Relaxed structures from a DFT study of CHC(CF3)O adsorbed on Rh(211)

They can include metastable forms and reference structures, such as a clean host or a free molecule. Learned potentials proposed many of the starting structures, and made any amorphous part.

A slab (C3F3HORh72), relaxed in rev-vdW-DF2 with the first 36 atoms held:
80
Lattice="10.4379 0 0 -2.0876 10.227 0 0 0 25" pbc="T T F"
Rh 9.394 0.852 6
Rh 7.307 2.557 6
Rh 5.219 4.261 6
Rh 3.131 5.966 6
Rh 1.044 7.67 6
Rh -1.044 9.375 6
Rh 3.479 0 6.778
Rh 1.392 1.704 6.778
Rh -0.696 3.409 6.778
Rh 7.654 5.114 6.778
Rh 5.567 6.818 6.778
Rh 3.479 8.523 6.778
Rh 5.915 0.852 7.556
Rh 3.827 2.557 7.556
Rh 1.74 4.261 7.556
Rh -0.348 5.966 7.556
Rh 8.002 7.67 7.556
Rh 5.915 9.375 7.556
Rh 0 0 8.334
Rh 8.35 1.704 8.334
Rh 6.263 3.409 8.334
Rh 4.175 5.114 8.334
Rh 2.088 6.818 8.334
Rh 0 8.523 8.334
Rh 2.436 0.852 9.112
Rh 0.348 2.557 9.112
Rh 8.698 4.261 9.112
Rh 6.611 5.966 9.112
Rh 4.523 7.67 9.112
Rh 2.436 9.375 9.112
Rh 6.959 0 9.89
Rh 4.871 1.704 9.89
Rh 2.783 3.409 9.89
Rh 0.696 5.114 9.89
Rh -1.392 6.818 9.89
Rh 6.959 8.523 9.89
Rh 9.383 0.837 10.648
Rh 1.032 7.658 10.643
Rh 7.284 2.549 10.679
Rh 5.202 4.241 10.659
Rh 3.118 5.947 10.651
Rh -1.059 9.357 10.655
Rh 1.373 1.676 11.403
Rh 9.728 3.386 11.399
Rh 7.634 5.09 11.402
Rh 5.537 6.78 11.405
Rh 3.461 8.497 11.394
Rh 1.371 10.205 11.396
Rh 5.916 0.845 12.176
Rh 3.82 2.551 12.177
Rh 1.736 4.254 12.176
Rh -0.34 5.97 12.173
Rh 8.002 7.67 12.174
Rh 5.914 9.374 12.172
Rh 10.429 0.005 13.024
Rh 8.351 1.705 13.024
Rh 2.087 6.815 13.009
Rh 0.006 8.514 13.02
Rh 6.296 3.444 13.072
Rh 4.19 5.159 13.116
Rh 2.415 0.822 13.695
Rh 0.353 2.547 13.704
Rh 8.729 4.261 13.698
Rh 6.647 6.01 13.708
Rh 4.524 7.701 13.701
Rh 2.432 9.357 13.688
Rh 4.784 1.554 14.447
Rh 0.659 5.083 14.412
Rh 9.038 6.791 14.416
Rh 6.943 8.509 14.418
Rh 4.853 10.183 14.413
Rh 2.749 3.371 14.472
C 4.057 4.899 15.104
O 5.788 3.175 15.252
C 4.723 3.822 15.746
H 3.582 5.651 15.746
C 4.584 3.627 17.256
F 4.69 2.326 17.608
F 3.399 4.089 17.716
F 5.567 4.305 17.902

A slab (C3F3HORh72), relaxed in rev-vdW-DF2 with the first 36 atoms held:
80
Lattice="10.4379 0 0 -2.0876 10.227 0 0 0 25" pbc="T T F"
Rh 9.394 0.852 6
Rh 7.307 2.557 6
Rh 5.219 4.261 6
Rh 3.131 5.966 6
Rh 1.044 7.67 6
Rh -1.044 9.375 6
Rh 3.479 0 6.778
Rh 1.392 1.704 6.778
Rh -0.696 3.409 6.778
Rh 7.654 5.114 6.778
Rh 5.567 6.818 6.778
Rh 3.479 8.523 6.778
Rh 5.915 0.852 7.556
Rh 3.827 2.557 7.556
Rh 1.74 4.261 7.556
Rh -0.348 5.966 7.556
Rh 8.002 7.67 7.556
Rh 5.915 9.375 7.556
Rh 0 0 8.334
Rh 8.35 1.704 8.334
Rh 6.263 3.409 8.334
Rh 4.175 5.114 8.334
Rh 2.088 6.818 8.334
Rh 0 8.523 8.334
Rh 2.436 0.852 9.112
Rh 0.348 2.557 9.112
Rh 8.698 4.261 9.112
Rh 6.611 5.966 9.112
Rh 4.523 7.67 9.112
Rh 2.436 9.375 9.112
Rh 6.959 0 9.89
Rh 4.871 1.704 9.89
Rh 2.783 3.409 9.89
Rh 0.696 5.114 9.89
Rh -1.392 6.818 9.89
Rh 6.959 8.523 9.89
Rh 9.386 0.84 10.648
Rh 3.116 5.952 10.642
Rh 7.288 2.548 10.668
Rh 5.212 4.241 10.653
Rh 1.028 7.656 10.653
Rh -1.056 9.358 10.657
Rh 1.377 1.681 11.397
Rh 9.726 3.384 11.397
Rh 7.627 5.074 11.415
Rh 5.55 6.791 11.392
Rh 3.46 8.5 11.392
Rh 1.371 10.202 11.406
Rh 5.917 0.846 12.173
Rh 3.825 2.558 12.178
Rh 1.746 4.254 12.185
Rh -0.349 5.961 12.178
Rh 8 7.664 12.177
Rh 5.92 9.377 12.172
Rh 10.429 0.007 13.039
Rh 8.355 1.705 13.021
Rh 4.172 5.13 12.978
Rh 2.088 6.808 13.026
Rh 0 8.525 13.033
Rh 6.264 3.432 13.211
Rh 2.409 0.838 13.709
Rh 0.371 2.557 13.699
Rh 8.722 4.254 13.701
Rh 6.607 5.995 13.706
Rh 4.515 7.664 13.689
Rh 2.428 9.332 13.701
Rh 4.829 1.6 14.398
Rh 0.661 5.086 14.416
Rh 9.024 6.787 14.417
Rh 6.926 8.494 14.416
Rh 4.842 10.16 14.408
Rh 2.788 3.426 14.459
C 5.955 3.078 15.274
H 6.936 2.839 15.709
O 3.915 4.139 16.016
C 5.175 3.958 16.081
F 7.172 4.694 17.207
C 5.82 4.721 17.258
F 5.432 6.015 17.264
F 5.444 4.168 18.434

A slab (C3F3HORh72), relaxed in rev-vdW-DF2 with the first 36 atoms held:
80
Lattice="10.4379 0 0 -2.0876 10.227 0 0 0 25" pbc="T T F"
Rh 9.394 0.852 6
Rh 7.307 2.557 6
Rh 5.219 4.261 6
Rh 3.131 5.966 6
Rh 1.044 7.67 6
Rh -1.044 9.375 6
Rh 3.479 0 6.778
Rh 1.392 1.704 6.778
Rh -0.696 3.409 6.778
Rh 7.654 5.114 6.778
Rh 5.567 6.818 6.778
Rh 3.479 8.523 6.778
Rh 5.915 0.852 7.556
Rh 3.827 2.557 7.556
Rh 1.74 4.261 7.556
Rh -0.348 5.966 7.556
Rh 8.002 7.67 7.556
Rh 5.915 9.375 7.556
Rh 0 0 8.334
Rh 8.35 1.704 8.334
Rh 6.263 3.409 8.334
Rh 4.175 5.114 8.334
Rh 2.088 6.818 8.334
Rh 0 8.523 8.334
Rh 2.436 0.852 9.112
Rh 0.348 2.557 9.112
Rh 8.698 4.261 9.112
Rh 6.611 5.966 9.112
Rh 4.523 7.67 9.112
Rh 2.436 9.375 9.112
Rh 6.959 0 9.89
Rh 4.871 1.704 9.89
Rh 2.783 3.409 9.89
Rh 0.696 5.114 9.89
Rh -1.392 6.818 9.89
Rh 6.959 8.523 9.89
Rh 5.214 4.25 10.644
Rh 3.123 5.95 10.647
Rh 1.036 7.649 10.648
Rh 9.383 0.836 10.659
Rh 7.298 2.539 10.651
Rh -1.056 9.362 10.661
Rh 1.367 1.677 11.398
Rh 9.723 3.39 11.391
Rh 7.632 5.09 11.402
Rh 5.549 6.792 11.396
Rh 3.463 8.499 11.388
Rh 1.372 10.204 11.387
Rh 5.922 0.849 12.17
Rh 3.813 2.539 12.191
Rh 1.734 4.264 12.175
Rh -0.372 5.986 12.206
Rh 7.984 7.662 12.178
Rh 5.939 9.364 12.196
Rh 8.368 1.688 13.028
Rh 6.267 3.404 13.027
Rh 4.168 5.106 13.02
Rh 2.084 6.823 13.02
Rh 0.024 8.532 13.076
Rh 8.346 10.209 13.206
Rh 0.324 2.593 13.699
Rh 8.686 4.228 13.688
Rh 6.574 5.919 13.693
Rh 4.496 7.644 13.682
Rh 2.474 9.367 13.686
Rh 2.489 0.907 13.765
Rh 4.895 1.681 14.419
Rh 2.756 3.423 14.418
Rh 0.67 5.076 14.415
Rh 4.835 10.189 14.411
Rh 9.058 6.747 14.473
Rh 6.796 8.477 14.465
C -0.814 9.566 14.666
H 1.807 0.212 15.292
C -1.037 8.476 15.646
O 8.158 8.084 15.99
F 1.236 8.449 16.417
C -0.054 8.345 16.815
F -0.199 7.171 17.46
F -0.276 9.341 17.715

A slab (C3F3HORh72), relaxed in rev-vdW-DF2 with the first 36 atoms held:
80
Lattice="10.4379 0 0 -2.0876 10.227 0 0 0 25" pbc="T T F"
Rh 9.394 0.852 6
Rh 7.307 2.557 6
Rh 5.219 4.261 6
Rh 3.131 5.966 6
Rh 1.044 7.67 6
Rh -1.044 9.375 6
Rh 3.479 0 6.778
Rh 1.392 1.704 6.778
Rh -0.696 3.409 6.778
Rh 7.654 5.114 6.778
Rh 5.567 6.818 6.778
Rh 3.479 8.523 6.778
Rh 5.915 0.852 7.556
Rh 3.827 2.557 7.556
Rh 1.74 4.261 7.556
Rh -0.348 5.966 7.556
Rh 8.002 7.67 7.556
Rh 5.915 9.375 7.556
Rh 0 0 8.334
Rh 8.35 1.704 8.334
Rh 6.263 3.409 8.334
Rh 4.175 5.114 8.334
Rh 2.088 6.818 8.334
Rh 0 8.523 8.334
Rh 2.436 0.852 9.112
Rh 0.348 2.557 9.112
Rh 8.698 4.261 9.112
Rh 6.611 5.966 9.112
Rh 4.523 7.67 9.112
Rh 2.436 9.375 9.112
Rh 6.959 0 9.89
Rh 4.871 1.704 9.89
Rh 2.783 3.409 9.89
Rh 0.696 5.114 9.89
Rh -1.392 6.818 9.89
Rh 6.959 8.523 9.89
Rh 9.384 0.841 10.644
Rh 7.292 2.539 10.656
Rh 5.208 4.242 10.653
Rh 3.119 5.95 10.652
Rh 1.026 7.657 10.653
Rh -1.052 9.353 10.662
Rh 1.371 1.68 11.396
Rh 9.724 3.391 11.395
Rh 7.635 5.088 11.4
Rh 5.552 6.793 11.398
Rh 3.46 8.5 11.394
Rh 1.358 10.187 11.414
Rh 5.911 0.848 12.177
Rh 3.825 2.554 12.177
Rh 1.734 4.268 12.191
Rh -0.354 5.97 12.18
Rh 7.997 7.669 12.175
Rh 5.921 9.377 12.174
Rh 0.002 0 13.01
Rh 8.362 1.69 13.032
Rh 6.264 3.41 13.029
Rh 4.173 5.114 13.03
Rh 2.106 6.824 12.995
Rh 0.022 8.54 13.2
Rh 2.434 0.879 13.703
Rh 0.348 2.567 13.698
Rh 8.682 4.216 13.689
Rh 6.601 5.95 13.702
Rh 4.526 7.661 13.691
Rh 2.467 9.382 13.706
Rh 4.855 1.679 14.417
Rh 2.774 3.367 14.418
Rh 0.665 5.077 14.44
Rh 6.904 8.487 14.413
Rh 4.849 10.189 14.416
Rh 8.961 6.745 14.485
C -0.287 8.334 15.178
H -0.806 9.155 15.689
O 1.149 6.431 15.831
C 0.124 7.246 16.015
C -0.382 7.203 17.467
F -1.508 7.936 17.649
F -0.645 5.938 17.857
F 0.564 7.704 18.298

A slab (C3F3HORh72), relaxed in rev-vdW-DF2 with the first 36 atoms held:
80
Lattice="10.4379 0 0 -2.0876 10.227 0 0 0 25" pbc="T T F"
Rh 9.394 0.852 6
Rh 7.307 2.557 6
Rh 5.219 4.261 6
Rh 3.131 5.966 6
Rh 1.044 7.67 6
Rh -1.044 9.375 6
Rh 3.479 0 6.778
Rh 1.392 1.704 6.778
Rh -0.696 3.409 6.778
Rh 7.654 5.114 6.778
Rh 5.567 6.818 6.778
Rh 3.479 8.523 6.778
Rh 5.915 0.852 7.556
Rh 3.827 2.557 7.556
Rh 1.74 4.261 7.556
Rh -0.348 5.966 7.556
Rh 8.002 7.67 7.556
Rh 5.915 9.375 7.556
Rh 0 0 8.334
Rh 8.35 1.704 8.334
Rh 6.263 3.409 8.334
Rh 4.175 5.114 8.334
Rh 2.088 6.818 8.334
Rh 0 8.523 8.334
Rh 2.436 0.852 9.112
Rh 0.348 2.557 9.112
Rh 8.698 4.261 9.112
Rh 6.611 5.966 9.112
Rh 4.523 7.67 9.112
Rh 2.436 9.375 9.112
Rh 6.959 0 9.89
Rh 4.871 1.704 9.89
Rh 2.783 3.409 9.89
Rh 0.696 5.114 9.89
Rh -1.392 6.818 9.89
Rh 6.959 8.523 9.89
Rh 3.116 5.954 10.648
Rh 1.029 7.66 10.649
Rh -1.047 9.376 10.636
Rh 9.381 0.842 10.651
Rh 7.284 2.546 10.674
Rh 5.208 4.249 10.672
Rh 1.374 1.686 11.394
Rh 9.716 3.387 11.398
Rh 7.62 5.08 11.414
Rh 5.552 6.788 11.389
Rh 3.459 8.495 11.39
Rh 1.372 10.206 11.396
Rh 5.901 0.863 12.183
Rh 3.827 2.55 12.177
Rh 1.765 4.252 12.188
Rh -0.354 5.964 12.17
Rh 8.004 7.679 12.162
Rh 5.913 9.374 12.167
Rh 10.426 0.003 13.032
Rh 8.339 1.708 13.029
Rh 2.081 6.807 13.015
Rh -0.011 8.515 13.028
Rh 4.169 5.126 13.141
Rh 6.25 3.383 13.32
Rh 2.383 0.8 13.678
Rh 0.353 2.542 13.691
Rh 8.727 4.242 13.694
Rh 4.499 7.706 13.684
Rh 2.408 9.341 13.683
Rh 6.612 5.998 13.75
Rh 0.663 5.073 14.405
Rh 9.024 6.786 14.405
Rh 6.933 8.527 14.411
Rh 4.838 10.178 14.405
Rh 4.819 1.522 14.46
Rh 2.706 3.379 14.469
C 5.179 5.257 14.942
C 5.543 3.88 15.331
O 4.426 3.096 15.68
H 4.707 5.888 15.719
F 7.717 4.342 16.329
C 6.524 3.717 16.509
F 6.794 2.419 16.779
F 5.976 4.255 17.63
